Relaxed structures: P63/mmc LiO(0001) on P63/mmc WS2(0001)

2 cells of LiO(0001) on 2 of WS2(0001), with [2-1-10] along [11-20]; the film is strained by +2.2% and +2.2% in the plane and −0.1% along its normal. The learned potential PET-MAD placed the film on the substrate, for up to three pairs of terminations. DFT then relaxed up to 6 Å on each side of the interface, with the rest of the substrate held and the rest of the film rigid, and the same atoms of each slab alone.

The strained slab of P63/mmc LiO(0001) alone (20 Li and 20 O atoms), relaxed in r2SCAN+rVV10:
40
Lattice="3.1674 0 0 0 5.4861 0 0 0 32" pbc="T T F"
Li 0.002 3.628 7.073
O 1.586 2.734 7.599
O 0.002 5.335 7.783
Li 0.001 1.639 8.293
Li 1.585 4.641 8.547
O 1.584 2.74 9.126
O 0.001 5.431 9.305
Li 3.167 3.606 10.326
Li 1.583 0.896 10.355
O 3.167 1.79 11.454
O 1.583 4.527 11.459
Li 1.583 2.699 12.216
Li 3.167 5.442 12.216
O 3.167 1.787 12.986
O 1.583 4.53 12.986
Li 1.582 0.871 14.103
Li 3.166 3.614 14.103
O 1.583 2.7 15.223
O 3.167 5.443 15.223
Li 3.166 1.785 15.993
Li 1.582 4.528 15.993
O 1.582 2.698 16.765
O 3.166 5.441 16.765
Li 1.583 0.87 17.883
Li 0 3.613 17.883
O 3.166 1.784 19
O 1.583 4.527 19
Li 1.583 2.699 19.771
Li 3.167 5.442 19.771
O 3.167 1.787 20.542
O 1.583 4.53 20.542
Li 3.16 3.633 21.631
Li 1.578 0.86 21.66
O 1.582 2.678 22.669
O 0 5.482 22.829
Li 0 1.895 23.44
Li 1.58 4.393 23.688
O 1.585 2.598 24.194
O 0.004 0.004 24.358
Li 1.587 0.892 24.892
